Relaxed crystal structures

Ba2B4Se13 (P21/c), relaxed in HSE06:
{"group": "P2_1/c", "cell": {"a": 12.868, "b": 11.902, "c": 13.144, "beta": 103.64}, "sites": [["Ba", "4e", 0.1002, 0.1053, 0.2211], ["Ba", "4e", 0.3633, 0.5948, 0.1082], ["B", "4e", 0.0314, 0.7291, 0.086], ["B", "4e", 0.2154, 0.2197, 0.5201], ["B", "4e", 0.2379, 0.7353, 0.2952], ["B", "4e", 0.4853, 0.7302, 0.3979], ["Se", "4e", 0.0387, 0.1488, 0.8417], ["Se", "4e", 0.0842, 0.1175, 0.486], ["Se", "4e", 0.104, 0.6824, 0.4882], ["Se", "4e", 0.134, 0.6314, 0.1943], ["Se", "4e", 0.1659, 0.6732, 0.8923], ["Se", "4e", 0.1843, 0.1153, 0.9866], ["Se", "4e", 0.2804, 0.2046, 0.6769], ["Se", "4e", 0.2985, 0.6398, 0.7168], ["Se", "4e", 0.31, 0.1435, 0.4345], ["Se", "4e", 0.3556, 0.6257, 0.3682], ["Se", "4e", 0.4178, 0.1595, 0.1866], ["Se", "4e", 0.442, 0.6072, 0.8641], ["Se", "4e", 0.4535, 0.2273, 0.945]]}

Ba3SbBO3 (P63/mmc), relaxed in HSE06:
{"group": "P6_3/mmc", "cell": {"a": 5.582, "c": 14.657}, "sites": [["Ba", "2b", 0, 0, 0.25], ["Ba", "4f", "2/3", "1/3", 0.1097], ["B", "2c", "1/3", "2/3", 0.25], ["O", "6h", 0.4768, 0.9536, 0.25], ["Sb", "2a", 0, 0, 0]]}

Ba3BiBO3 (P63/mmc), relaxed in HSE06:
{"group": "P6_3/mmc", "cell": {"a": 5.598, "c": 14.86}, "sites": [["Ba", "2b", 0, 0, 0.25], ["Ba", "4f", "2/3", "1/3", 0.1118], ["B", "2c", "1/3", "2/3", 0.25], ["O", "6h", 0.4765, 0.953, 0.25], ["Bi", "2a", 0, 0, 0]]}

KBa3Sb2BO3 (P-6m2), relaxed in HSE06:
{"group": "P-6m2", "cell": {"a": 5.665, "c": 9.755}, "sites": [["Ba", "1a", 0, 0, 0], ["Ba", "2i", "2/3", "1/3", 0.2075], ["B", "1c", "1/3", "2/3", 0], ["O", "3j", 0.4751, 0.9502, 0], ["Sb", "2g", 0, 0, 0.3532], ["K", "1d", "1/3", "2/3", 0.5]]}

Ba6Sb(BO3)3 (I4/mcm), relaxed in HSE06:
{"group": "I4/mcm", "cell": {"a": 13.604, "c": 15.212}, "sites": [["Ba", "32m", 0.2049, 0.073, 0.1388], ["Ba", "8h", 0.6733, 0.1733, 0], ["Ba", "8g", 0.5, 0, 0.1331], ["B", "8h", 0.3783, 0.1217, 0], ["B", "16l", 0.6599, 0.1599, 0.2072], ["O", "8h", 0.307, 0.193, 0], ["O", "16k", 0.4766, 0.1467, 0], ["O", "16l", 0.6199, 0.1199, 0.2833], ["O", "32m", 0.6167, 0.241, 0.1688], ["Sb", "4a", 0, 0, 0.25], ["Sb", "4c", 0, 0, 0]]}

KBa5(BO3)3Te (I4/mcm), relaxed in HSE06:
{"group": "I4/mcm", "cell": {"a": 13.491, "c": 15.562}, "sites": [["Ba", "32m", 0.2105, 0.0743, 0.1381], ["Ba", "8h", 0.6638, 0.1638, 0], ["K", "8g", 0.5, 0, 0.1381], ["B", "8h", 0.3729, 0.1271, 0], ["B", "16l", 0.6655, 0.1655, 0.2038], ["O", "8h", 0.3002, 0.1998, 0], ["O", "16k", 0.4704, 0.1565, 0], ["O", "16l", 0.6326, 0.1326, 0.2828], ["O", "32m", 0.6188, 0.2448, 0.1639], ["Te", "4a", 0, 0, 0.25], ["Te", "4c", 0, 0, 0]]}

NaBa5(BO3)3Te (I4/mcm), relaxed in HSE06:
{"group": "I4/mcm", "cell": {"a": 13.413, "c": 15.356}, "sites": [["Ba", "32m", 0.2121, 0.0744, 0.1393], ["Ba", "8h", 0.6625, 0.1625, 0], ["Na", "8g", 0.5, 0, 0.1533], ["B", "8h", 0.374, 0.126, 0], ["B", "16l", 0.6607, 0.1607, 0.2066], ["O", "8h", 0.3005, 0.1995, 0], ["O", "16k", 0.4715, 0.1564, 0], ["O", "16l", 0.6217, 0.1217, 0.2829], ["O", "32m", 0.6176, 0.244, 0.1687], ["Te", "4a", 0, 0, 0.25], ["Te", "4c", 0, 0, 0]]}

NaBa5(BO3)3Te (I4cm), relaxed in HSE06:
{"group": "I4cm", "cell": {"a": 13.425, "c": 15.756}, "sites": [["Ba", "16d", 0.2135, 0.0742, 0.1393], ["Ba", "16d", 0.2129, 0.0705, 0.859], ["Ba", "8c", 0.6662, 0.1662, 0.0033], ["Na", "4b", 0.5, 0, 0.2336], ["Na", "4b", 0.5, 0, 0.4409], ["B", "8c", 0.3727, 0.1273, 0.0001], ["B", "8c", 0.663, 0.163, 0.2032], ["B", "8c", 0.6669, 0.1669, 0.8002], ["O", "8c", 0.3008, 0.1992, 0.0124], ["O", "16d", 0.4705, 0.1567, -0.007], ["O", "8c", 0.626, 0.126, 0.2789], ["O", "8c", 0.6302, 0.1302, 0.7243], ["O", "16d", 0.6185, 0.2449, 0.1651], ["O", "16d", 0.6227, 0.2488, 0.8384], ["Te", "4a", 0, 0, 0.2483], ["Te", "4a", 0, 0, -0.0008]]}

KBa4Ca(BO3)3Te (I4/mcm), relaxed in r2SCAN:
{"group": "I4/mcm", "cell": {"a": 13.276, "c": 15.318}, "sites": [["Ba", "32m", 0.2112, 0.0756, 0.1334], ["Ca", "8h", 0.6609, 0.1609, 0], ["K", "8g", 0.5, 0, 0.1393], ["B", "8h", 0.3785, 0.1215, 0], ["B", "16l", 0.6659, 0.1659, 0.1881], ["O", "8h", 0.3036, 0.1964, 0], ["O", "16k", 0.4779, 0.1515, 0], ["O", "16l", 0.6369, 0.1369, 0.2709], ["O", "32m", 0.6173, 0.2432, 0.1438], ["Te", "4a", 0, 0, 0.25], ["Te", "4c", 0, 0, 0]]}

Ba7(BO3)3(PO4)Te (P63mc), relaxed in r2SCAN:
{"group": "P6_3mc", "cell": {"a": 11.405, "c": 7.551}, "sites": [["Ba", "6c", 0.1429, 0.8571, 0], ["Ba", "6c", 0.475, 0.525, 0.3223], ["Ba", "2b", "1/3", "2/3", 0.676], ["P", "2b", "1/3", "2/3", 0.0839], ["B", "6c", 0.1919, 0.8081, 0.5256], ["O", "2b", "1/3", "2/3", 0.2871], ["O", "6c", 0.4061, 0.5939, 0.009], ["O", "6c", 0.1797, 0.8203, 0.3472], ["O", "12d", 0.3077, 0.902, 0.6166], ["Te", "2a", 0, 0, 0.2365]]}

KBa5Po(BO3)3 (I4/mcm), relaxed in HSE06:
{"group": "I4/mcm", "cell": {"a": 13.531, "c": 15.65}, "sites": [["Ba", "32m", 0.2125, 0.0746, 0.1383], ["Ba", "8h", 0.6643, 0.1643, 0], ["K", "8g", 0.5, 0, 0.1386], ["B", "8h", 0.3736, 0.1264, 0], ["B", "16l", 0.6654, 0.1654, 0.2027], ["O", "8h", 0.301, 0.199, 0], ["O", "16k", 0.4707, 0.1558, 0], ["O", "16l", 0.6323, 0.1323, 0.2813], ["O", "32m", 0.619, 0.2446, 0.1631], ["Po", "4a", 0, 0, 0.25], ["Po", "4c", 0, 0, 0]]}

KBa5(BO3)3Te (I4/mcm), relaxed in HSE06:
{"group": "I4/mcm", "cell": {"a": 13.475, "c": 15.344}, "sites": [["Ba", "32m", 0.2085, 0.0761, 0.1387], ["K", "8h", 0.6704, 0.1704, 0], ["Ba", "8g", 0.5, 0, 0.1274], ["B", "8h", 0.3751, 0.1249, 0], ["B", "16l", 0.6616, 0.1616, 0.2114], ["O", "8h", 0.3034, 0.1966, 0], ["O", "16k", 0.4742, 0.1505, 0], ["O", "16l", 0.6206, 0.1206, 0.2875], ["O", "32m", 0.6172, 0.2446, 0.1765], ["Te", "4a", 0, 0, 0.25], ["Te", "4c", 0, 0, 0]]}

K2Ba10Sb(BO3)6I (I4/mcm), relaxed in r2SCAN:
{"group": "I4/mcm", "cell": {"a": 13.546, "c": 15.549}, "sites": [["Ba", "32m", 0.2119, 0.0756, 0.1424], ["Ba", "8h", 0.6627, 0.1627, 0], ["K", "8g", 0.5, 0, 0.1382], ["B", "8h", 0.3718, 0.1282, 0], ["B", "16l", 0.6639, 0.1639, 0.202], ["O", "8h", 0.2991, 0.2009, 0], ["O", "16k", 0.4694, 0.1573, 0], ["O", "16l", 0.6292, 0.1292, 0.2802], ["O", "32m", 0.6184, 0.2442, 0.1631], ["Sb", "4a", 0, 0, 0.25], ["I", "4c", 0, 0, 0]]}

KBa5Po(BO3)3 (Iba2), relaxed in HSE06:
{"group": "Iba2", "cell": {"a": 13.847, "b": 13.234, "c": 15.755}, "sites": [["K", "8c", 0.2139, 0.0632, 0.1351], ["Ba", "8c", 0.9188, 0.2182, 0.1441], ["Ba", "8c", 0.2093, 0.0757, 0.8536], ["Ba", "8c", 0.9241, 0.2049, 0.8674], ["Ba", "8c", 0.6659, 0.1755, -0.0015], ["Ba", "4b", 0, 0.5, 0.1265], ["Ba", "4b", 0, 0.5, 0.8609], ["B", "8c", 0.3746, 0.1213, -0.0063], ["B", "8c", 0.6557, 0.1521, 0.208], ["B", "8c", 0.6614, 0.1562, 0.7984], ["O", "8c", 0.3049, 0.1952, -0.0046], ["O", "8c", 0.4708, 0.149, -0.009], ["O", "8c", 0.8516, 0.4797, -0.0062], ["O", "8c", 0.6257, 0.1285, 0.2902], ["O", "8c", 0.6247, 0.1106, 0.726], ["O", "8c", 0.588, 0.1877, 0.1514], ["O", "8c", 0.7502, 0.6366, 0.1835], ["O", "8c", 0.6101, 0.2357, 0.8352], ["O", "8c", 0.7562, 0.621, 0.8382], ["Po", "4a", 0, 0, 0.2447], ["Po", "4a", 0, 0, 1.0014]]}

KBa5Po(BO3)3 (P63mc), relaxed in HSE06:
{"group": "P6_3mc", "cell": {"a": 5.544, "c": 28.364}, "sites": [["Po", "2b", "2/3", "1/3", -0.0054], ["K", "2b", "1/3", "2/3", 0.0569], ["Ba", "2b", "2/3", "1/3", 0.119], ["B", "2a", 0, 0, 0.1319], ["O", "6c", 0.1436, 0.8564, 0.1321], ["Ba", "2b", "1/3", "2/3", 0.2002], ["B", "2b", "2/3", "1/3", 0.2664], ["O", "6c", 0.5228, 0.4772, 0.266], ["Ba", "2a", 0, 0, 0.2909], ["Ba", "2b", "1/3", "2/3", 0.3478], ["B", "2b", "2/3", "1/3", 0.3688], ["O", "6c", 0.811, 0.189, 0.3686], ["Ba", "2a", 0, 0, 0.4346]]}
